Relaxed structures: P4/nmm BiOBr(001) on Fd-3m Si(100)

5 cells of BiOBr(001) on 5 of Si(100), with [1-20] along [01-3]; the film is strained by −2.2% and −2.2% in the plane and +3.5% along its normal. The learned potential PET-MAD placed the film on the substrate, for up to three pairs of terminations. DFT then relaxed up to 6 Å on each side of the interface, with the rest of the substrate held and the rest of the film rigid, and the same atoms of each slab alone.

The interface (30 Bi, 30 Br, 10 H, 30 O and 85 Si atoms), relaxed in r2SCAN+rVV10:
185
Lattice="3.8403 7.6806 0 -7.6806 3.8403 0 0 0 61.44" pbc="T T F"
H -1.918 1.659 6.788
H -5.758 5.5 6.788
H -1.918 5.5 6.788
H 1.923 5.5 6.788
H -1.918 9.34 6.788
H -5.766 3.691 7.938
H -1.926 3.691 7.938
H -5.766 7.531 7.938
H -1.926 7.531 7.938
H 1.915 7.531 7.938
Si -1.92 2.223 8.162
Si -5.761 6.063 8.162
Si -1.92 6.063 8.162
Si 1.92 6.063 8.162
Si -1.92 9.904 8.162
Si -0.001 1.895 9.453
Si -3.842 5.736 9.453
Si -0.001 5.736 9.453
Si -3.842 9.576 9.453
Si -0.001 9.576 9.453
Si -3.84 3.818 10.81
Si 0 3.818 10.81
Si -3.84 7.658 10.81
Si 0 7.658 10.81
Si -3.84 11.498 10.81
Si -5.761 3.842 12.166
Si -1.921 3.842 12.166
Si 1.92 3.842 12.166
Si -1.921 7.683 12.166
Si 1.92 7.683 12.166
Si -1.92 1.92 13.52
Si -5.76 5.76 13.52
Si -1.92 5.76 13.52
Si 1.92 5.76 13.52
Si -1.92 9.601 13.52
Si -3.84 1.92 14.878
Si 0 1.92 14.878
Si -3.84 5.76 14.878
Si 0 5.76 14.878
Si -3.84 9.601 14.878
Si 0 0 16.236
Si -3.84 3.84 16.236
Si 0 3.84 16.236
Si -3.84 7.681 16.236
Si 0 7.681 16.236
Si -5.76 3.84 17.594
Si -1.92 3.84 17.594
Si 1.92 3.84 17.594
Si -1.92 7.681 17.594
Si 1.92 7.681 17.594
Si -1.92 1.92 18.951
Si -5.76 5.76 18.951
Si -1.92 5.76 18.951
Si 1.92 5.76 18.951
Si -1.92 9.601 18.951
Si -3.84 1.92 20.309
Si 0 1.92 20.309
Si -3.84 5.76 20.309
Si 0 5.76 20.309
Si -3.84 9.601 20.309
Si 0 0 21.667
Si -3.84 3.84 21.667
Si 0 3.84 21.667
Si -3.84 7.681 21.667
Si 0 7.681 21.667
Si -5.76 3.84 23.024
Si -1.92 3.84 23.024
Si 1.92 3.84 23.024
Si -1.92 7.681 23.024
Si 1.92 7.681 23.024
Si -1.92 1.92 24.382
Si -5.76 5.76 24.382
Si -1.92 5.76 24.382
Si 1.92 5.76 24.382
Si -1.92 9.601 24.382
Si 0.005 1.998 25.731
Si -3.841 5.71 25.738
Si 0.002 9.505 25.716
Si -3.839 9.65 25.713
Si -0.003 5.763 25.789
Si -3.829 3.723 27.046
Si -3.809 7.695 27.017
Si 0.034 0.093 27.054
Si 0 3.859 27.194
Si -0.013 7.656 27.194
Si -5.748 3.725 28.418
Si -1.983 3.7 28.502
Si -5.692 7.703 28.515
Si -1.996 7.746 28.509
Si 1.97 7.779 28.493
Si -4.829 5.688 29.255
Si -4.71 9.664 29.327
Si -2.589 5.705 29.529
Si -1.241 1.909 29.864
Si -2.412 9.64 29.903
Br -3.363 2.009 32.014
Br -0.337 4.388 32.181
Br -5.755 5.111 32.197
Br 2.609 6.585 32.17
Br -2.707 7.377 32.313
Bi -2.294 10.061 33.724
Bi -0.756 1.659 33.77
Bi -3.057 4.721 33.787
Bi 0.01 6.992 33.814
Bi -5.387 7.774 33.821
O -4.593 3.545 35.036
O -7.29 3.934 35.028
O 1.552 8.172 35.046
O 0.776 2.784 35.072
O -1.9 3.166 35.054
O 1.149 5.481 35.08
O -1.525 5.854 35.077
O -4.221 6.231 35.07
O -1.146 8.562 35.053
O -3.832 8.943 35.056
Bi -3.451 2.021 36.317
Bi -5.752 5.064 36.32
Bi 2.714 6.643 36.324
Bi -2.683 7.405 36.334
Bi -0.383 4.316 36.362
Br -0.757 1.632 37.932
Br -3.061 4.704 37.932
Br 0.012 7.008 37.932
Br -5.365 7.776 37.932
Br -2.293 10.081 37.932
Br -3.446 2.018 40.6
Br -0.373 4.323 40.6
Br -5.75 5.091 40.6
Br 2.699 6.627 40.6
Br -2.678 7.395 40.6
Bi -0.759 1.634 42.199
Bi -3.063 4.707 42.199
Bi 0.009 7.011 42.199
Bi -5.368 7.779 42.199
Bi -2.295 10.083 42.199
O 0.776 2.786 43.48
O -1.911 3.169 43.48
O -4.6 3.554 43.48
O -7.287 3.938 43.48
O 1.161 5.474 43.48
O -1.528 5.858 43.48
O -4.215 6.242 43.48
O 1.544 8.162 43.48
O -1.143 8.546 43.48
O -3.832 8.93 43.48
Bi -3.443 2.019 44.76
Bi -0.371 4.323 44.76
Bi -5.747 5.091 44.76
Bi 2.701 6.627 44.76
Bi -2.675 7.396 44.76
Br -0.757 1.632 46.361
Br -3.061 4.704 46.361
Br 0.012 7.008 46.361
Br -5.365 7.776 46.361
Br -2.293 10.081 46.361
Br -3.446 2.018 49.029
Br -0.373 4.323 49.029
Br -5.75 5.091 49.029
Br 2.699 6.627 49.029
Br -2.678 7.395 49.029
Bi -0.76 1.637 50.618
Bi -3.064 4.709 50.618
Bi 0.008 7.013 50.618
Bi -5.368 7.781 50.618
Bi -2.296 10.085 50.618
O 0.776 2.787 51.896
O -1.912 3.171 51.896
O -4.601 3.555 51.896
O -7.288 3.939 51.896
O 1.16 5.475 51.896
O -1.528 5.859 51.896
O -4.216 6.243 51.896
O 1.544 8.163 51.896
O -1.144 8.548 51.896
O -3.832 8.931 51.896
Bi -3.446 2.019 53.169
Bi -0.374 4.323 53.169
Bi -5.75 5.091 53.169
Bi 2.698 6.628 53.169
Bi -2.678 7.396 53.169
Br -0.758 1.634 54.798
Br -3.062 4.706 54.798
Br 0.01 7.01 54.798
Br -5.366 7.778 54.798
Br -2.294 10.082 54.798

The strained slab of P4/nmm BiOBr(001) alone (30 Bi, 30 Br and 30 O atoms), relaxed in r2SCAN+rVV10:
90
Lattice="3.8403 7.6806 0 -7.6806 3.8403 0 0 0 35.84" pbc="T T F"
Br -3.405 1.988 6.605
Br -0.333 4.291 6.604
Br -5.709 5.059 6.604
Br 2.739 6.596 6.604
Br -2.637 7.363 6.604
Bi -0.717 1.603 8.227
Bi -3.021 4.675 8.227
Bi 0.052 6.979 8.227
Bi -5.325 7.747 8.227
Bi -2.252 10.052 8.227
O 0.82 2.755 9.5
O -1.869 3.138 9.5
O -4.556 3.522 9.5
O -7.245 3.906 9.5
O 1.203 5.443 9.5
O -1.484 5.828 9.501
O -4.172 6.212 9.5
O 1.588 8.131 9.501
O -1.101 8.514 9.5
O -3.788 8.898 9.5
Bi -3.405 1.986 10.773
Bi -0.333 4.291 10.773
Bi -5.708 5.059 10.772
Bi 2.74 6.595 10.773
Bi -2.637 7.363 10.774
Br -0.717 1.602 12.372
Br -3.021 4.674 12.372
Br 0.052 6.978 12.372
Br -5.325 7.746 12.372
Br -2.253 10.05 12.372
Br -3.406 1.988 15.04
Br -0.333 4.293 15.04
Br -5.71 5.061 15.04
Br 2.739 6.597 15.04
Br -2.638 7.365 15.04
Bi -0.719 1.604 16.639
Bi -3.024 4.676 16.639
Bi 0.049 6.981 16.639
Bi -5.328 7.749 16.639
Bi -2.255 10.053 16.639
O 0.816 2.756 17.92
O -1.871 3.139 17.92
O -4.56 3.524 17.92
O -7.247 3.908 17.92
O 1.201 5.444 17.92
O -1.488 5.828 17.92
O -4.175 6.212 17.92
O 1.584 8.132 17.92
O -1.103 8.516 17.92
O -3.792 8.9 17.92
Bi -3.403 1.989 19.2
Bi -0.331 4.293 19.2
Bi -5.707 5.061 19.2
Bi 2.741 6.597 19.2
Bi -2.635 7.365 19.2
Br -0.717 1.602 20.801
Br -3.021 4.674 20.801
Br 0.052 6.978 20.801
Br -5.325 7.746 20.801
Br -2.253 10.05 20.801
Br -3.406 1.988 23.469
Br -0.333 4.293 23.469
Br -5.71 5.061 23.469
Br 2.739 6.597 23.469
Br -2.638 7.365 23.469
Bi -0.72 1.607 25.058
Bi -3.024 4.679 25.058
Bi 0.048 6.983 25.058
Bi -5.328 7.751 25.058
Bi -2.256 10.055 25.058
O 0.816 2.757 26.335
O -1.872 3.141 26.336
O -4.561 3.525 26.335
O -7.248 3.909 26.336
O 1.2 5.445 26.336
O -1.488 5.829 26.335
O -4.176 6.213 26.336
O 1.584 8.133 26.335
O -1.104 8.518 26.336
O -3.792 8.901 26.335
Bi -3.406 1.989 27.609
Bi -0.334 4.293 27.609
Bi -5.71 5.061 27.609
Bi 2.738 6.598 27.609
Bi -2.638 7.366 27.609
Br -0.718 1.604 29.238
Br -3.022 4.676 29.238
Br 0.05 6.98 29.238
Br -5.326 7.748 29.238
Br -2.254 10.052 29.238
